Relaxed structures: Fm-3m Au(111) on I41/a SrMoO4(112)

15 cells of Au(111) on 2 of SrMoO4(112), with [13-4] along [1-31]; the film is strained by +0.9% and −2.8% in the plane and +1.3% along its normal. The learned potential PET-MAD placed the film on the substrate, for up to three pairs of terminations. DFT then relaxed up to 6 Å on each side of the interface, with the rest of the substrate held and the rest of the film rigid, and the same atoms of each slab alone.

The interface (Au75Mo24O96Sr24), relaxed in r2SCAN+rVV10:
219
Lattice="7.0636 7.625 0 -7.0636 7.625 0 0 0 44.8" pbc="T T F"
O 0.522 5.955 6.954
O 0.522 13.58 6.954
O -2.704 6.235 7.79
O 4.359 6.235 7.79
O -4.855 8.098 8.017
O 2.208 8.098 8.017
O -2.228 9.138 8.258
O 4.836 9.138 8.258
Mo 0.318 5.645 8.609
Mo -3.251 7.691 8.596
Mo 3.812 7.691 8.596
Mo 0.318 13.27 8.609
Sr -3.115 3.903 8.706
O -0.671 4.139 8.732
Sr -3.115 11.528 8.706
O -0.671 11.764 8.732
Sr 0.229 1.754 8.75
Sr 0.229 9.379 8.75
O 1.914 5.221 9.305
O 1.914 12.846 9.305
O -0.356 7.095 9.444
O -0.356 14.72 9.444
O -4.662 9.977 10.098
O 2.401 9.977 10.098
O -3.272 7.341 10.355
O 3.792 7.342 10.355
O -0.574 2.347 11.023
O -0.574 9.972 11.023
O -2.746 4.214 11.159
O -2.746 11.839 11.159
O -0.134 5.218 11.617
O -0.134 12.843 11.617
Sr -4.697 5.748 11.81
Sr 2.366 5.748 11.81
Sr -1.184 7.59 11.834
Sr 5.88 7.59 11.834
Mo -4.692 9.552 11.823
Mo 2.371 9.552 11.823
Mo -1.164 3.8 11.853
Mo -1.164 11.425 11.853
O -5.719 8.116 12.019
O 1.344 8.116 12.019
O -3.098 9.195 12.518
O 3.966 9.195 12.518
O 1.734 3.344 12.677
O 1.734 10.969 12.677
O -2.592 6.08 13.315
O 4.471 6.08 13.315
O -1.217 3.452 13.584
O -1.217 11.077 13.584
O -5.543 6.187 14.221
O 1.52 6.187 14.221
O -0.711 7.986 14.373
O 6.353 7.986 14.373
O -5.154 9.063 14.829
O 1.91 9.063 14.829
Sr 0.89 3.812 15.054
Mo -2.642 5.719 15.054
Mo 4.422 5.719 15.054
Mo -6.173 7.625 15.054
Mo 0.89 7.625 15.054
Sr -2.642 9.531 15.054
Sr 4.422 9.531 15.054
Sr 0.89 11.437 15.054
O -3.661 4.281 15.279
O 3.402 4.281 15.279
O -1.041 5.358 15.735
O -1.041 12.983 15.735
O -3.272 7.156 15.887
O 3.792 7.156 15.887
O -0.535 2.267 16.524
O -0.535 9.892 16.524
O -6.222 7.264 16.793
O 0.841 7.264 16.793
O -3.485 10 17.431
O 3.578 10 17.431
O 1.347 4.173 17.582
O 1.347 11.798 17.582
O -3.096 5.25 18.038
O 3.968 5.25 18.038
Mo -0.584 1.906 18.264
Mo 2.948 3.812 18.264
Sr -0.584 5.719 18.264
Sr -4.116 7.625 18.264
Sr 2.948 7.625 18.264
Mo -0.584 9.531 18.264
Mo 2.948 11.438 18.264
Sr -0.584 13.344 18.264
O -1.604 8.094 18.489
O 5.46 8.094 18.489
O 1.017 1.545 18.945
O 1.017 9.17 18.945
O -1.214 3.344 19.096
O -1.214 10.969 19.096
O -5.54 6.08 19.734
O 1.523 6.08 19.734
O 2.899 3.452 20.003
O 2.899 11.077 20.003
O -1.417 6.197 20.65
O 5.638 6.2 20.651
O -3.66 7.946 20.793
O 3.4 7.958 20.801
O -1.051 1.429 21.25
O -1.048 9.054 21.257
Sr 1.485 1.911 21.427
Sr 1.485 9.547 21.447
Sr -2.068 3.816 21.466
Mo 1.475 5.755 21.479
Mo -2.062 7.618 21.495
Mo 4.998 7.622 21.498
Sr -2.071 11.443 21.459
Mo 1.477 13.374 21.478
O 0.451 11.946 21.74
O 0.451 4.328 21.751
O -4 5.36 22.172
O 3.065 5.372 22.168
O -6.204 7.193 22.299
O 0.861 7.202 22.298
O -3.469 9.849 22.869
O 3.606 9.85 22.903
O -2.086 7.226 23.23
O 4.979 7.241 23.237
O 0.648 2.378 23.716
O 0.657 10.022 23.768
O -1.581 4.32 23.947
O -1.588 11.964 23.921
Mo 0.052 3.872 24.503
O 1.034 5.374 24.46
Mo 0.025 11.516 24.528
O 1.031 12.997 24.462
Mo -3.505 9.503 24.621
Sr 0.077 0.137 24.669
Sr -3.586 5.685 24.696
Sr 3.474 5.688 24.691
Sr 0.064 7.753 24.662
Mo 3.555 9.495 24.651
O -4.517 8.056 24.943
O 2.524 8.06 24.956
O -1.895 9.176 25.23
O 5.143 9.123 25.303
O 2.932 3.321 25.419
O 2.954 10.943 25.459
O -0.095 3.453 26.168
O -0.171 11.175 26.212
Au -2.081 6.528 28.01
Au -3.469 3.983 28.138
Au -4.889 6.529 28.061
Au 0.776 6.532 28.073
Au 3.597 6.503 28.074
Au 4.99 9.037 28.136
Au -0.659 14.162 28.065
Au 0.787 1.383 28.185
Au 2.172 3.977 28.184
Au -0.664 8.998 28.172
Au 2.163 9.03 28.159
Au -3.468 9.051 28.159
Au -2.092 11.611 28.21
Au -0.689 4.03 28.282
Au 0.815 11.632 28.269
Au 3.59 9.944 30.549
Au -0.65 2.311 30.571
Au -2.067 4.876 30.576
Au 0.772 4.88 30.578
Au 3.587 4.881 30.591
Au -6.302 7.39 30.576
Au -3.475 7.396 30.559
Au -0.655 7.391 30.572
Au 2.177 7.399 30.567
Au 5 7.407 30.557
Au -4.889 9.946 30.575
Au -2.059 9.943 30.571
Au 0.758 9.937 30.579
Au -0.659 12.509 30.581
Au 2.175 12.496 30.575
Au -2.063 3.231 32.952
Au 0.762 3.231 32.952
Au -3.476 5.772 32.952
Au -0.65 5.772 32.952
Au 2.175 5.772 32.952
Au 5 5.772 32.952
Au -4.888 8.314 32.952
Au -2.063 8.314 32.952
Au 0.762 8.314 32.952
Au 3.588 8.314 32.952
Au 6.413 8.314 32.952
Au -3.476 10.856 32.952
Au -0.65 10.856 32.952
Au 2.175 10.856 32.952
Au 0.762 13.397 32.952
Au 0.764 1.54 35.357
Au -3.474 4.082 35.357
Au -0.649 4.082 35.357
Au 2.176 4.082 35.357
Au -4.887 6.623 35.357
Au -2.062 6.623 35.357
Au 0.764 6.623 35.357
Au 3.589 6.624 35.357
Au -3.474 9.165 35.357
Au -0.649 9.165 35.357
Au 2.176 9.165 35.357
Au 5.002 9.165 35.357
Au -2.062 11.707 35.357
Au 0.764 11.707 35.357
Au -0.649 14.248 35.357
Au -0.647 2.398 37.824
Au 2.179 2.398 37.824
Au -2.06 4.94 37.824
Au 0.766 4.94 37.824
Au 3.591 4.94 37.824
Au -6.298 7.481 37.824
Au -3.472 7.481 37.824
Au -0.647 7.481 37.824
Au 2.179 7.481 37.824
Au 5.004 7.481 37.824
Au -2.06 10.023 37.824
Au 0.766 10.023 37.824
Au 3.591 10.023 37.824
Au -0.647 12.565 37.824
Au 2.179 12.565 37.824

The strained slab of Fm-3m Au(111) alone (Au75), relaxed in r2SCAN+rVV10:
75
Lattice="7.0636 7.625 0 -7.0636 7.625 0 0 0 23.04" pbc="T T F"
Au 0.767 1.418 6.724
Au -3.471 3.96 6.724
Au -0.646 3.96 6.724
Au 2.18 3.96 6.724
Au -4.884 6.502 6.724
Au -2.058 6.502 6.724
Au 0.767 6.502 6.724
Au 3.593 6.502 6.724
Au -3.471 9.043 6.724
Au -0.646 9.044 6.724
Au 2.18 9.043 6.724
Au 5.005 9.044 6.724
Au -2.058 11.585 6.724
Au 0.767 11.585 6.724
Au -0.646 14.127 6.724
Au -0.645 2.302 9.147
Au -2.058 4.844 9.147
Au 0.767 4.844 9.147
Au 3.592 4.844 9.147
Au -6.296 7.386 9.147
Au -3.471 7.386 9.147
Au -0.646 7.386 9.147
Au 2.18 7.386 9.147
Au 5.005 7.386 9.147
Au -4.884 9.927 9.147
Au -2.058 9.927 9.147
Au 0.767 9.928 9.147
Au 3.592 9.928 9.147
Au -0.646 12.469 9.147
Au 2.18 12.469 9.147
Au -2.059 3.191 11.523
Au 0.767 3.192 11.523
Au -3.471 5.733 11.523
Au -0.646 5.733 11.523
Au 2.179 5.733 11.523
Au 5.005 5.733 11.523
Au -4.884 8.275 11.523
Au -2.059 8.275 11.523
Au 0.767 8.275 11.523
Au 3.592 8.275 11.523
Au 6.418 8.275 11.523
Au -3.471 10.816 11.523
Au -0.646 10.816 11.523
Au 2.179 10.816 11.523
Au 0.767 13.358 11.523
Au 0.768 1.501 13.927
Au -3.47 4.043 13.927
Au -0.644 4.043 13.927
Au 2.181 4.043 13.927
Au -4.883 6.584 13.927
Au -2.057 6.584 13.927
Au 0.768 6.584 13.927
Au 3.594 6.584 13.927
Au -3.47 9.126 13.927
Au -0.644 9.126 13.927
Au 2.181 9.126 13.927
Au 5.006 9.126 13.927
Au -2.057 11.668 13.927
Au 0.768 11.668 13.927
Au -0.644 14.209 13.927
Au -0.642 2.359 16.394
Au 2.183 2.359 16.394
Au -2.055 4.9 16.394
Au 0.77 4.901 16.394
Au 3.596 4.901 16.394
Au -6.293 7.442 16.394
Au -3.468 7.442 16.394
Au -0.642 7.442 16.394
Au 2.183 7.442 16.394
Au 5.008 7.442 16.394
Au -2.055 9.984 16.394
Au 0.77 9.984 16.394
Au 3.596 9.984 16.394
Au -0.642 12.525 16.394
Au 2.183 12.525 16.394
